Relaxed structures from a DFT study of Ni substituting for Si at the metastable form of the coincidence interface of Si-terminated NiSi2(111) with O-terminated α-quartz SiO2(0001)

They can include metastable forms and reference structures, such as a clean host or a free molecule. Learned potentials proposed many of the starting structures, and made any amorphous part.

A slab (Ni37O48Si94, net moment 3.8 μB), relaxed in r2SCAN with the first 33 atoms held:
179
Lattice="9.52 3.2978 0 -7.616 6.5957 0 0 0 39.92" pbc="T T F"
Si -4.725 6.438 15.118
Si 0.007 7.894 15.111
Si -1.216 3.281 15.294
Si 3.422 4.505 15.457
O 3.299 1.285 15.722
O 0.062 6.481 15.89
O -1.65 4.631 16.091
O -0.281 2.346 16.247
O 0.057 9.114 16.187
O -5.008 5.403 16.331
O 2.869 5.795 16.277
O 3.897 3.492 16.68
Si -0.904 5.771 17.042
Si 3.814 1.872 17.183
Si 0.181 2.374 17.831
Si 2.185 5.782 17.799
Si 0.182 8.958 17.827
Si -5.48 5.61 17.904
Si 5.989 5.664 18.043
Ni -1.783 7.681 18.413
Ni 2.107 1.283 18.648
Ni 0.314 4.602 18.624
Ni 4.049 4.513 18.654
Ni 2.094 7.889 18.708
Ni -3.618 4.494 18.822
Ni 7.812 4.509 18.758
Si 5.904 3.304 19.25
Si 0.221 0.179 19.264
Si 2.149 3.438 19.348
Si -1.619 3.474 19.327
Si -3.626 6.698 19.329
Si 3.986 6.716 19.282
Si 0.19 6.78 19.31
O 2.376 9.027 6.501
O -2.17 7.371 6.627
O 0.914 4.118 6.867
O 5.608 5.747 6.878
O 2.711 2.304 7.579
O 7.409 3.978 7.66
O -0.722 0.846 8.05
Si 1.935 9.236 8.042
O 4.066 2.452 8.066
Si 1.756 3.571 8.132
Si -2.759 7.572 8.117
Si 6.479 5.286 8.159
O -3.752 6.401 8.601
O 0.891 8.163 8.629
O -2.024 3.091 8.762
O 2.731 4.643 8.852
O -6.351 6.037 9.078
O 0.666 3.001 9.193
O 5.405 4.814 9.282
O -1.661 7.821 9.28
Si -4.89 6.229 9.725
Si -0.815 3.173 9.828
Si -0.182 8.151 9.826
Si 3.93 4.666 9.933
O -0.836 4.632 10.513
O 7.404 2.959 10.631
O -4.491 4.941 10.631
O 2.667 0.955 10.653
O 3.833 3.351 10.871
O 3.709 5.949 10.89
O 0.283 7.009 10.867
O -1.083 2.074 10.982
Si 3.141 2.123 11.643
Si -0.285 5.692 11.582
Si 7.876 4.055 11.707
Si 4.321 7.215 11.66
O 3.107 7.997 12.366
O 1.82 2.614 12.455
O 0.935 5.099 12.482
O -1.555 6.098 12.494
O 9.084 3.491 12.61
O 4.261 1.537 12.651
O 6.618 4.403 12.681
O 5.373 6.715 12.798
Si 1.165 3.767 13.372
Si -2.434 7.063 13.414
Si 2.335 8.975 13.363
Si 5.898 5.458 13.666
O -0.311 3.442 13.963
O -3.429 6.056 14.233
O 1.32 8.034 14.208
O -6.095 6.473 14.27
O -1.41 7.942 14.333
O 4.644 4.796 14.465
O 2.167 3.958 14.629
O -2.599 2.598 14.845
Si -1.714 7.782 20.762
Si 2.126 1.244 20.895
Si 0.258 4.532 20.887
Si 4.036 4.47 20.884
Si 2.121 7.825 20.936
Si 7.837 4.529 20.963
Si -3.536 4.555 21.003
Ni 0.219 0.133 21.729
Ni 5.936 3.375 21.684
Ni 0.2 6.732 21.715
Ni 4.053 6.693 21.675
Ni -3.595 6.752 21.747
Ni -1.637 3.429 21.756
Ni 2.143 3.427 21.763
Si -5.491 5.616 22.432
Si 2.122 5.634 22.423
Si 5.956 5.596 22.429
Si 0.249 2.32 22.466
Si 4.035 2.327 22.483
Si -1.684 5.643 22.459
Si 0.221 8.917 22.452
Si 0.217 0.124 24.035
Si -1.662 3.432 24.045
Si 2.144 3.42 24.046
Si 5.931 3.407 24.003
Si -3.59 6.744 24.035
Si 0.21 6.728 24.017
Si 4.045 6.713 24
Ni 0.244 2.315 24.809
Ni 4.042 2.33 24.849
Ni -5.489 5.612 24.779
Ni -1.702 5.645 24.797
Ni 2.133 5.637 24.762
Ni 5.95 5.608 24.773
Ni 0.209 8.916 24.804
Si 0.217 4.536 25.505
Si 2.123 7.824 25.549
Si 2.141 1.212 25.582
Si -3.586 4.515 25.558
Si 4.033 4.533 25.553
Si 7.853 4.518 25.566
Si -1.684 7.826 25.621
Si 0.25 2.325 27.134
Si -5.478 5.615 27.13
Si 2.135 5.626 27.102
Si 5.946 5.596 27.121
Si -1.712 5.65 27.129
Si 0.209 8.916 27.146
Si 4.05 2.314 27.186
Ni 0.197 4.553 27.77
Ni 2.123 7.827 27.841
Ni 2.151 1.206 27.902
Ni -3.586 4.497 27.873
Ni 4.044 4.517 27.862
Ni 7.874 4.515 27.88
Ni -1.678 7.817 27.973
Si -1.675 3.417 28.648
Si 2.099 3.447 28.61
Si 0.265 0.13 28.718
Si 5.95 3.435 28.701
Si 0.229 6.731 28.711
Si 4.008 6.698 28.67
Si -3.581 6.698 28.753
Si 0.117 4.588 30.084
Si -3.608 4.454 30.243
Si 2.105 7.855 30.167
Si 4.031 4.451 30.296
Si 7.921 4.506 30.251
Si 2.221 1.269 30.36
Si -1.774 7.859 30.504
Ni 1.911 3.527 30.814
Ni -1.669 3.389 30.911
Ni 6.059 3.5 30.938
Ni 3.964 6.721 30.914
Ni 0.302 0.133 30.995
Ni -3.608 6.562 31.018
Ni 0.208 6.734 31.015
Ni 3.957 2.402 31.429
Si 5.927 5.627 31.749
Si -1.702 5.563 31.806
Si 0.244 8.96 31.78
Si 0.207 2.293 31.902
Si -5.444 5.551 31.984
Ni 3.233 4.848 32.472
Si 0.926 4.89 32.467
Si 2.19 6.911 32.506
Si 2.421 2.737 33.01
Si 4.541 6.694 33.335
Si -1.098 3.844 33.377
Si 2.023 9.196 33.402

A slab (Ni38O48Si93, net moment 3.8 μB), relaxed in r2SCAN with the first 33 atoms held:
179
Lattice="9.52 3.2978 0 -7.616 6.5957 0 0 0 39.92" pbc="T T F"
Si -4.725 6.438 15.118
Si 0.007 7.894 15.111
Si -1.216 3.281 15.294
Si 3.422 4.505 15.457
O 3.299 1.285 15.722
O 0.062 6.481 15.89
O -1.65 4.631 16.091
O -0.281 2.346 16.247
O 0.057 9.114 16.187
O -5.008 5.403 16.331
O 2.869 5.795 16.277
O 3.897 3.492 16.68
Si -0.904 5.771 17.042
Si 3.814 1.872 17.183
Si 0.181 2.374 17.831
Si 2.185 5.782 17.799
Si 0.182 8.958 17.827
Si -5.48 5.61 17.904
Si 5.989 5.664 18.043
Ni -1.783 7.681 18.413
Ni 2.107 1.283 18.648
Ni 0.314 4.602 18.624
Ni 4.049 4.513 18.654
Ni 2.094 7.889 18.708
Ni -3.618 4.494 18.822
Ni 7.812 4.509 18.758
Si 5.904 3.304 19.25
Si 0.221 0.179 19.264
Si 2.149 3.438 19.348
Si -1.619 3.474 19.327
Si -3.626 6.698 19.329
Si 3.986 6.716 19.282
Si 0.19 6.78 19.31
O 2.369 9.024 6.498
O -2.162 7.372 6.633
O 0.918 4.118 6.867
O 5.605 5.748 6.884
O 2.716 2.306 7.58
O 7.406 3.977 7.663
O -0.723 0.845 8.047
Si 1.934 9.236 8.041
O 4.071 2.454 8.068
Si 1.759 3.572 8.132
Si -2.755 7.573 8.121
Si 6.478 5.287 8.163
O -3.749 6.402 8.602
O 0.891 8.164 8.632
O -2.022 3.091 8.764
O 2.732 4.645 8.853
O -6.349 6.038 9.072
O 0.669 3.001 9.192
O 5.406 4.818 9.289
O -1.66 7.822 9.287
Si -4.89 6.228 9.724
Si -0.812 3.176 9.828
Si -0.181 8.154 9.83
Si 3.93 4.665 9.936
O -0.831 4.638 10.508
O 7.407 2.966 10.629
O -4.494 4.936 10.627
O 2.665 0.951 10.655
O 3.831 3.347 10.869
O 3.707 5.944 10.897
O 0.284 7.015 10.875
O -1.079 2.08 10.985
Si 3.14 2.12 11.643
Si -0.283 5.694 11.583
Si 7.878 4.06 11.707
Si 4.319 7.214 11.66
O 3.107 7.999 12.366
O 1.821 2.612 12.456
O 0.936 5.097 12.481
O -1.555 6.094 12.495
O 4.262 1.535 12.649
O 9.085 3.493 12.61
O 6.618 4.406 12.681
O 5.374 6.717 12.799
Si 1.165 3.766 13.372
Si -2.433 7.061 13.414
Si 2.335 8.977 13.363
Si 5.897 5.459 13.666
O -0.311 3.441 13.963
O -3.429 6.055 14.233
O 1.319 8.035 14.207
O -6.096 6.474 14.271
O -1.41 7.941 14.333
O 4.643 4.796 14.465
O 2.167 3.958 14.629
O -2.599 2.598 14.846
Si -1.71 7.783 20.763
Si 2.13 1.24 20.895
Si 0.259 4.537 20.887
Si 4.035 4.472 20.884
Si 2.122 7.828 20.937
Si 7.845 4.531 20.964
Si -3.538 4.551 21.003
Ni 0.227 0.135 21.737
Ni 5.939 3.379 21.673
Ni -3.588 6.746 21.74
Ni 0.202 6.738 21.723
Ni 4.05 6.691 21.681
Ni -1.636 3.432 21.756
Ni 2.142 3.426 21.759
Si -5.483 5.616 22.433
Si 2.118 5.631 22.427
Si 5.959 5.596 22.426
Si 0.249 2.324 22.473
Si 4.039 2.325 22.466
Si -1.68 5.642 22.467
Si 0.223 8.925 22.453
Si 0.23 0.131 24.043
Si -1.66 3.435 24.045
Si 2.14 3.42 24.043
Si 5.935 3.412 23.993
Si -3.576 6.738 24.03
Si 0.212 6.737 24.026
Si 4.042 6.712 24.005
Ni 0.241 2.324 24.818
Ni 4.046 2.326 24.818
Ni -5.465 5.613 24.783
Ni -1.689 5.645 24.81
Ni 2.122 5.628 24.771
Ni 5.951 5.609 24.766
Ni 0.211 8.937 24.804
Si 0.214 4.532 25.548
Si 4.035 4.527 25.533
Si 2.13 7.83 25.514
Si 2.145 1.22 25.575
Si -3.568 4.506 25.575
Si 7.852 4.535 25.588
Si -1.68 7.833 25.612
Si 0.24 2.336 27.146
Si -5.449 5.619 27.134
Si 2.122 5.619 27.105
Si 5.953 5.597 27.119
Si -1.701 5.656 27.145
Si 0.223 8.944 27.143
Si 4.042 2.308 27.158
Ni 4.027 4.504 27.823
Ni 0.188 4.553 27.84
Ni 2.144 7.83 27.781
Ni 2.141 1.217 27.89
Ni -3.55 4.482 27.9
Ni 7.873 4.547 27.916
Ni -1.677 7.845 27.953
Si 2.088 3.442 28.648
Si 4.03 6.692 28.646
Si 0.243 6.753 28.65
Si 0.253 0.116 28.702
Si 5.951 3.466 28.739
Si -3.585 6.698 28.719
Si -1.653 3.425 28.784
Si 2.172 7.807 30.071
Si 4.002 4.417 30.166
Si 0.175 4.65 30.2
Si 2.197 1.266 30.333
Si -3.552 4.42 30.317
Si 7.927 4.543 30.305
Si -1.754 7.924 30.415
Ni 1.933 3.544 30.874
Ni 4.057 6.659 30.873
Ni 0.209 6.824 30.881
Ni 6.022 3.584 31.014
Ni -3.643 6.554 30.965
Ni -7.309 6.681 30.957
Ni -1.571 3.447 31.123
Ni 3.989 2.33 31.33
Si -1.718 5.78 31.729
Si 0.211 9.001 31.788
Si -5.459 5.529 31.863
Si 0.293 2.134 32.038
Si 5.893 5.671 32.052
Ni 2.077 7.753 32.278
Ni 3.725 4.593 32.38
Si 1.624 5.484 32.387
Si 2.55 2.727 33.011
Si -0.567 4.566 33.265
Si 3.864 6.688 33.348
Si -1.618 2.512 33.476

A slab (Ni37O48Si94, net moment 3.8 μB), relaxed in r2SCAN with the first 33 atoms held:
179
Lattice="9.52 3.2978 0 -7.616 6.5957 0 0 0 39.92" pbc="T T F"
Si -4.725 6.438 15.118
Si 0.007 7.894 15.111
Si -1.216 3.281 15.294
Si 3.422 4.505 15.457
O 3.299 1.285 15.722
O 0.062 6.481 15.89
O -1.65 4.631 16.091
O -0.281 2.346 16.247
O 0.057 9.114 16.187
O -5.008 5.403 16.331
O 2.869 5.795 16.277
O 3.897 3.492 16.68
Si -0.904 5.771 17.042
Si 3.814 1.872 17.183
Si 0.181 2.374 17.831
Si 2.185 5.782 17.799
Si 0.182 8.958 17.827
Si -5.48 5.61 17.904
Si 5.989 5.664 18.043
Ni -1.783 7.681 18.413
Ni 2.107 1.283 18.648
Ni 0.314 4.602 18.624
Ni 4.049 4.513 18.654
Ni 2.094 7.889 18.708
Ni -3.618 4.494 18.822
Ni 7.812 4.509 18.758
Si 5.904 3.304 19.25
Si 0.221 0.179 19.264
Si 2.149 3.438 19.348
Si -1.619 3.474 19.327
Si -3.626 6.698 19.329
Si 3.986 6.716 19.282
Si 0.19 6.78 19.31
O 2.362 9.022 6.496
O -2.157 7.376 6.636
O 0.925 4.122 6.863
O 5.604 5.745 6.887
O 2.721 2.31 7.579
O 7.405 3.976 7.668
O -0.723 0.844 8.048
Si 1.934 9.235 8.04
O 4.074 2.457 8.07
Si 1.763 3.575 8.131
Si -2.751 7.577 8.124
Si 6.478 5.287 8.166
O -3.745 6.405 8.603
O 0.894 8.163 8.637
O -2.021 3.091 8.764
O 2.735 4.648 8.854
O -6.346 6.039 9.067
O 0.67 3.004 9.188
O 5.407 4.821 9.294
O -1.658 7.826 9.291
Si -4.888 6.229 9.722
Si -0.809 3.178 9.825
Si -0.179 8.157 9.834
Si 3.93 4.668 9.939
O -0.83 4.641 10.505
O 7.412 2.969 10.632
O -4.493 4.938 10.626
O 2.664 0.953 10.652
O 3.83 3.35 10.871
O 3.705 5.947 10.901
O 0.284 7.018 10.881
O -1.073 2.082 10.984
Si 3.141 2.119 11.643
Si -0.282 5.693 11.584
Si 7.876 4.067 11.709
Si 4.314 7.22 11.661
O 3.098 8.012 12.354
O 1.823 2.608 12.459
O 0.939 5.093 12.479
O -1.552 6.088 12.5
O 4.266 1.531 12.644
O 9.074 3.502 12.625
O 6.61 4.42 12.671
O 5.361 6.728 12.808
Si 1.166 3.764 13.372
Si -2.432 7.059 13.414
Si 2.33 8.981 13.364
Si 5.893 5.467 13.666
O -0.31 3.441 13.964
O -3.429 6.056 14.234
O 1.321 8.034 14.208
O -6.095 6.473 14.27
O -1.409 7.942 14.332
O 4.643 4.797 14.465
O 2.167 3.958 14.63
O -2.6 2.6 14.843
Si -1.713 7.782 20.762
Si 2.129 1.245 20.897
Si 0.259 4.537 20.887
Si 4.038 4.471 20.884
Si 2.122 7.83 20.936
Si 7.846 4.53 20.964
Si -3.539 4.551 21.003
Ni 0.227 0.137 21.74
Ni 5.943 3.377 21.676
Ni -3.593 6.745 21.744
Ni 0.201 6.738 21.719
Ni 4.048 6.691 21.678
Ni -1.635 3.431 21.75
Ni 2.144 3.431 21.763
Si -5.487 5.612 22.439
Si 2.117 5.637 22.432
Si 5.958 5.597 22.421
Si 0.25 2.326 22.472
Si 4.039 2.325 22.465
Si -1.68 5.642 22.46
Si 0.227 8.922 22.456
Si 0.227 0.13 24.047
Si -1.661 3.434 24.039
Si 2.143 3.428 24.048
Si 5.938 3.41 23.994
Si -3.584 6.734 24.032
Si 0.211 6.737 24.023
Si 4.035 6.713 24.003
Ni 0.243 2.33 24.815
Ni 4.047 2.325 24.816
Ni -5.479 5.606 24.793
Ni -1.69 5.641 24.798
Ni 2.117 5.643 24.783
Ni 5.947 5.612 24.756
Ni 0.217 8.929 24.811
Si 4.031 4.53 25.519
Si 2.144 1.216 25.567
Si -3.571 4.508 25.567
Si 0.212 4.538 25.551
Si 7.85 4.534 25.569
Si -1.679 7.826 25.604
Si 2.125 7.832 25.566
Si 0.244 2.333 27.141
Si -5.459 5.605 27.146
Si 2.115 5.64 27.123
Si 5.941 5.603 27.104
Si -1.692 5.653 27.132
Si 4.046 2.306 27.151
Si 0.226 8.929 27.153
Ni 4.018 4.506 27.8
Ni 0.19 4.558 27.846
Ni 2.148 1.208 27.875
Ni -3.544 4.488 27.887
Ni 7.864 4.542 27.881
Ni -1.677 7.828 27.941
Ni 2.133 7.837 27.868
Si 2.1 3.435 28.616
Si 4.026 6.694 28.642
Si 0.256 0.122 28.709
Si 5.935 3.448 28.674
Si -3.577 6.689 28.716
Si 0.236 6.763 28.711
Si -1.657 3.417 28.752
Si 4.027 4.437 30.167
Si 7.933 4.513 30.234
Si 0.171 4.646 30.189
Si 2.247 1.264 30.291
Si -3.526 4.427 30.294
Si 2.155 7.813 30.287
Si -1.758 7.892 30.426
Ni 1.956 3.517 30.834
Ni 4.087 6.664 30.849
Ni 6.034 3.544 30.91
Ni 0.347 0.128 30.966
Ni -3.621 6.551 30.969
Ni 0.213 6.818 30.978
Ni -1.559 3.387 31.094
Ni 3.997 2.365 31.354
Si -5.486 5.485 31.843
Si -1.724 5.712 31.8
Si 0.234 9 31.783
Si 0.344 2.221 31.913
Si 5.9 5.597 31.953
Si 1.515 5.409 32.267
Ni 3.606 4.707 32.383
Si 2.558 2.79 33.023
Si -0.597 4.339 33.275
Si 4.113 6.765 33.265
Si -1.674 2.292 33.393
Si 9.278 3.495 33.384

A slab (Ni38O48Si93, net moment 3.8 μB), relaxed in r2SCAN with the first 33 atoms held:
179
Lattice="9.52 3.2978 0 -7.616 6.5957 0 0 0 39.92" pbc="T T F"
Si -4.725 6.438 15.118
Si 0.007 7.894 15.111
Si -1.216 3.281 15.294
Si 3.422 4.505 15.457
O 3.299 1.285 15.722
O 0.062 6.481 15.89
O -1.65 4.631 16.091
O -0.281 2.346 16.247
O 0.057 9.114 16.187
O -5.008 5.403 16.331
O 2.869 5.795 16.277
O 3.897 3.492 16.68
Si -0.904 5.771 17.042
Si 3.814 1.872 17.183
Si 0.181 2.374 17.831
Si 2.185 5.782 17.799
Si 0.182 8.958 17.827
Si -5.48 5.61 17.904
Si 5.989 5.664 18.043
Ni -1.783 7.681 18.413
Ni 2.107 1.283 18.648
Ni 0.314 4.602 18.624
Ni 4.049 4.513 18.654
Ni 2.094 7.889 18.708
Ni -3.618 4.494 18.822
Ni 7.812 4.509 18.758
Si 5.904 3.304 19.25
Si 0.221 0.179 19.264
Si 2.149 3.438 19.348
Si -1.619 3.474 19.327
Si -3.626 6.698 19.329
Si 3.986 6.716 19.282
Si 0.19 6.78 19.31
O 2.37 9.025 6.499
O -2.165 7.374 6.632
O 0.917 4.121 6.867
O 5.606 5.748 6.883
O 2.717 2.31 7.577
O 7.406 3.978 7.663
O -0.723 0.845 8.048
Si 1.934 9.236 8.041
O 4.07 2.456 8.07
Si 1.759 3.574 8.132
Si -2.757 7.575 8.121
Si 6.478 5.288 8.163
O -3.751 6.404 8.601
O 0.89 8.164 8.632
O -2.022 3.092 8.764
O 2.732 4.647 8.855
O -6.35 6.038 9.074
O 0.669 3.001 9.191
O 5.406 4.819 9.289
O -1.66 7.822 9.286
Si -4.89 6.229 9.724
Si -0.812 3.175 9.827
Si -0.181 8.154 9.829
Si 3.93 4.666 9.936
O -0.831 4.636 10.51
O 7.406 2.964 10.63
O -4.493 4.938 10.628
O 2.665 0.953 10.654
O 3.832 3.349 10.87
O 3.708 5.946 10.898
O 0.284 7.014 10.873
O -1.079 2.078 10.983
Si 3.14 2.122 11.643
Si -0.283 5.694 11.583
Si 7.877 4.06 11.707
Si 4.319 7.215 11.661
O 3.106 8.001 12.365
O 1.82 2.613 12.456
O 0.936 5.098 12.482
O -1.555 6.095 12.494
O 4.262 1.535 12.649
O 9.083 3.493 12.612
O 6.617 4.408 12.68
O 5.373 6.719 12.8
Si 1.165 3.767 13.372
Si -2.434 7.062 13.414
Si 2.334 8.977 13.363
Si 5.897 5.46 13.666
O -0.311 3.441 13.963
O -3.429 6.056 14.233
O 1.319 8.035 14.207
O -6.096 6.474 14.271
O -1.41 7.941 14.333
O 4.643 4.796 14.465
O 2.167 3.958 14.629
O -2.599 2.598 14.845
Si -1.711 7.783 20.763
Si 2.131 1.242 20.897
Si 0.256 4.537 20.887
Si 4.037 4.47 20.882
Si 2.122 7.827 20.937
Si 7.847 4.53 20.963
Si -3.54 4.55 21.002
Ni 0.228 0.135 21.738
Ni 5.944 3.379 21.675
Ni -3.587 6.743 21.745
Ni 0.2 6.738 21.723
Ni 4.048 6.687 21.679
Ni -1.641 3.43 21.751
Ni 2.14 3.43 21.756
Si -5.485 5.61 22.434
Si 2.116 5.634 22.431
Si 5.956 5.596 22.428
Si 0.247 2.326 22.465
Si 4.039 2.326 22.458
Si -1.678 5.638 22.468
Si 0.226 8.923 22.457
Si 0.228 0.129 24.044
Si -1.667 3.43 24.04
Si 2.14 3.427 24.038
Si 5.942 3.412 23.994
Si -3.576 6.731 24.033
Si 0.211 6.737 24.029
Si 4.034 6.709 24.004
Ni 0.238 2.33 24.802
Ni 4.05 2.33 24.799
Ni -5.473 5.604 24.783
Ni -1.684 5.632 24.813
Ni 2.114 5.636 24.779
Ni 5.939 5.608 24.771
Ni 0.219 8.934 24.817
Si 2.145 1.221 25.537
Si 4.021 4.526 25.537
Si -3.572 4.505 25.575
Si 0.218 4.527 25.564
Si 7.85 4.541 25.578
Si -1.681 7.826 25.596
Si 2.13 7.829 25.553
Si 0.229 2.334 27.127
Si 4.039 2.315 27.132
Si -5.464 5.605 27.131
Si -1.691 5.638 27.146
Si 2.11 5.641 27.118
Si 5.928 5.602 27.123
Si 0.223 8.938 27.157
Ni 2.139 1.218 27.824
Ni 3.99 4.509 27.832
Ni -3.556 4.486 27.901
Ni 0.202 4.542 27.874
Ni 7.859 4.555 27.9
Ni -1.688 7.826 27.925
Ni 2.136 7.836 27.85
Si 0.243 0.122 28.689
Si 2.079 3.422 28.706
Si 5.932 3.461 28.675
Si -3.595 6.693 28.702
Si 0.234 6.749 28.659
Si 4.019 6.701 28.673
Si -1.663 3.428 28.779
Si 2.183 1.278 30.127
Si 3.964 4.423 30.159
Si 0.195 4.621 30.23
Si -3.551 4.439 30.316
Si 7.9 4.56 30.28
Si 2.155 7.784 30.262
Si -1.761 7.901 30.359
Ni 6.004 3.561 30.922
Ni -7.366 6.67 30.937
Ni 4.085 6.672 30.9
Ni 0.189 6.808 30.89
Ni 1.924 3.469 30.998
Ni -3.691 6.566 30.958
Ni -1.567 3.445 31.118
Ni 4.014 2.331 31.276
Si -1.75 5.777 31.709
Si 0.215 8.966 31.653
Si -5.598 5.455 31.933
Si 5.932 5.625 31.938
Si 0.024 2.009 32.193
Ni 2.033 1.118 32.318
Si 1.587 5.458 32.272
Ni 3.838 4.658 32.378
Si -0.567 4.516 33.211
Si 3.08 2.787 33.258
Si 3.431 6.717 33.26
Si -1.795 2.573 33.561

A slab (Ni37O48Si94, net moment 3.8 μB), relaxed in r2SCAN with the first 33 atoms held:
179
Lattice="9.52 3.2978 0 -7.616 6.5957 0 0 0 39.92" pbc="T T F"
Si -4.725 6.438 15.118
Si 0.007 7.894 15.111
Si -1.216 3.281 15.294
Si 3.422 4.505 15.457
O 3.299 1.285 15.722
O 0.062 6.481 15.89
O -1.65 4.631 16.091
O -0.281 2.346 16.247
O 0.057 9.114 16.187
O -5.008 5.403 16.331
O 2.869 5.795 16.277
O 3.897 3.492 16.68
Si -0.904 5.771 17.042
Si 3.814 1.872 17.183
Si 0.181 2.374 17.831
Si 2.185 5.782 17.799
Si 0.182 8.958 17.827
Si -5.48 5.61 17.904
Si 5.989 5.664 18.043
Ni -1.783 7.681 18.413
Ni 2.107 1.283 18.648
Ni 0.314 4.602 18.624
Ni 4.049 4.513 18.654
Ni 2.094 7.889 18.708
Ni -3.618 4.494 18.822
Ni 7.812 4.509 18.758
Si 5.904 3.304 19.25
Si 0.221 0.179 19.264
Si 2.149 3.438 19.348
Si -1.619 3.474 19.327
Si -3.626 6.698 19.329
Si 3.986 6.716 19.282
Si 0.19 6.78 19.31
O 2.38 9.034 6.502
O -2.172 7.368 6.628
O 0.912 4.119 6.87
O 5.608 5.754 6.881
O 2.712 2.306 7.579
O 7.409 3.983 7.659
O -0.722 0.85 8.049
Si 1.935 9.241 8.042
O 4.068 2.454 8.065
Si 1.756 3.572 8.133
Si -2.76 7.572 8.119
Si 6.48 5.291 8.16
O -3.754 6.403 8.603
O 0.889 8.167 8.625
O -2.022 3.094 8.765
O 2.732 4.645 8.852
O -6.354 6.039 9.081
O 0.669 3.002 9.195
O 5.406 4.819 9.284
O -1.661 7.82 9.28
Si -4.892 6.228 9.727
Si -0.813 3.175 9.83
Si -0.182 8.153 9.823
Si 3.931 4.665 9.933
O -0.832 4.634 10.516
O 7.404 2.962 10.627
O -4.493 4.936 10.629
O 2.666 0.951 10.66
O 3.835 3.346 10.865
O 3.709 5.943 10.896
O 0.286 7.012 10.865
O -1.083 2.076 10.984
Si 3.139 2.125 11.644
Si -0.285 5.698 11.582
Si 7.877 4.055 11.706
Si 4.322 7.211 11.661
O 1.817 2.622 12.449
O 3.111 7.994 12.371
O 0.931 5.108 12.489
O -1.56 6.107 12.486
O 9.087 3.487 12.605
O 4.255 1.544 12.659
O 6.62 4.399 12.684
O 5.378 6.713 12.796
Si 1.163 3.772 13.372
Si -2.436 7.066 13.414
Si 2.336 8.975 13.363
Si 5.899 5.456 13.666
O -0.312 3.443 13.963
O -3.429 6.056 14.232
O 1.319 8.036 14.207
O -6.096 6.475 14.27
O -1.41 7.942 14.335
O 4.644 4.796 14.465
O 2.167 3.958 14.629
O -2.598 2.596 14.846
Si -1.71 7.784 20.764
Si 2.132 1.238 20.898
Si 0.256 4.538 20.886
Si 4.037 4.472 20.884
Si 2.123 7.828 20.936
Si -3.537 4.549 21.002
Si 7.849 4.533 20.963
Ni 0.227 0.135 21.738
Ni 5.946 3.383 21.672
Ni -3.584 6.741 21.745
Ni 0.2 6.74 21.72
Ni 4.049 6.689 21.677
Ni -1.638 3.431 21.753
Ni 2.138 3.427 21.753
Si 4.04 2.326 22.448
Si -5.484 5.612 22.431
Si 2.116 5.634 22.422
Si 5.958 5.598 22.427
Si 0.245 2.324 22.468
Si -1.675 5.638 22.471
Si 0.225 8.923 22.456
Si 0.227 0.127 24.045
Si -1.663 3.432 24.043
Si 2.136 3.423 24.036
Si 5.942 3.417 23.992
Si -3.569 6.731 24.034
Si 0.213 6.738 24.025
Si 4.035 6.713 24.001
Ni 0.234 2.324 24.81
Ni 4.05 2.333 24.786
Ni -5.47 5.61 24.779
Ni -1.674 5.632 24.822
Ni 2.116 5.633 24.763
Ni 5.941 5.615 24.77
Ni 0.214 8.934 24.816
Si 2.148 1.223 25.537
Si 4.023 4.528 25.528
Si 2.131 7.826 25.536
Si -3.57 4.512 25.573
Si 0.227 4.524 25.565
Si 7.843 4.538 25.581
Si -1.687 7.828 25.597
Si 0.225 2.332 27.135
Si 4.039 2.324 27.117
Si -5.464 5.613 27.125
Si 2.117 5.636 27.103
Si 5.934 5.616 27.12
Si -1.678 5.642 27.154
Si 0.212 8.94 27.155
Ni 2.145 1.228 27.826
Ni 4.006 4.516 27.82
Ni 2.135 7.829 27.826
Ni -3.554 4.506 27.902
Ni 0.225 4.532 27.884
Ni 7.846 4.557 27.91
Ni -1.704 7.834 27.931
Si 0.235 0.112 28.646
Si 0.229 6.751 28.648
Si 2.108 3.426 28.709
Si 5.926 3.466 28.704
Si -3.607 6.705 28.724
Si 4.021 6.71 28.659
Si -1.659 3.438 28.768
Si 2.098 1.264 30.148
Si 3.957 4.444 30.15
Si 0.213 4.62 30.239
Si 2.129 7.771 30.235
Si -3.561 4.464 30.309
Si 7.876 4.566 30.292
Si -1.789 7.912 30.348
Ni -7.378 6.672 30.882
Ni 4.087 6.683 30.88
Ni 0.158 6.815 30.883
Ni 1.948 3.47 31.001
Ni 5.983 3.557 30.975
Ni -3.778 6.578 31.008
Ni -1.588 3.486 31.091
Ni 3.988 2.315 31.336
Si -1.788 5.805 31.718
Si 0.23 8.966 31.669
Si -5.664 5.467 31.904
Si 6.002 5.658 31.933
Si 0.249 2.096 32.002
Si 1.568 5.458 32.27
Ni 3.957 4.696 32.376
Si 2.551 1.19 32.768
Si -0.592 4.577 33.219
Si 3.371 6.714 33.244
Si -1.591 2.513 33.464
Si 4.271 2.816 33.465
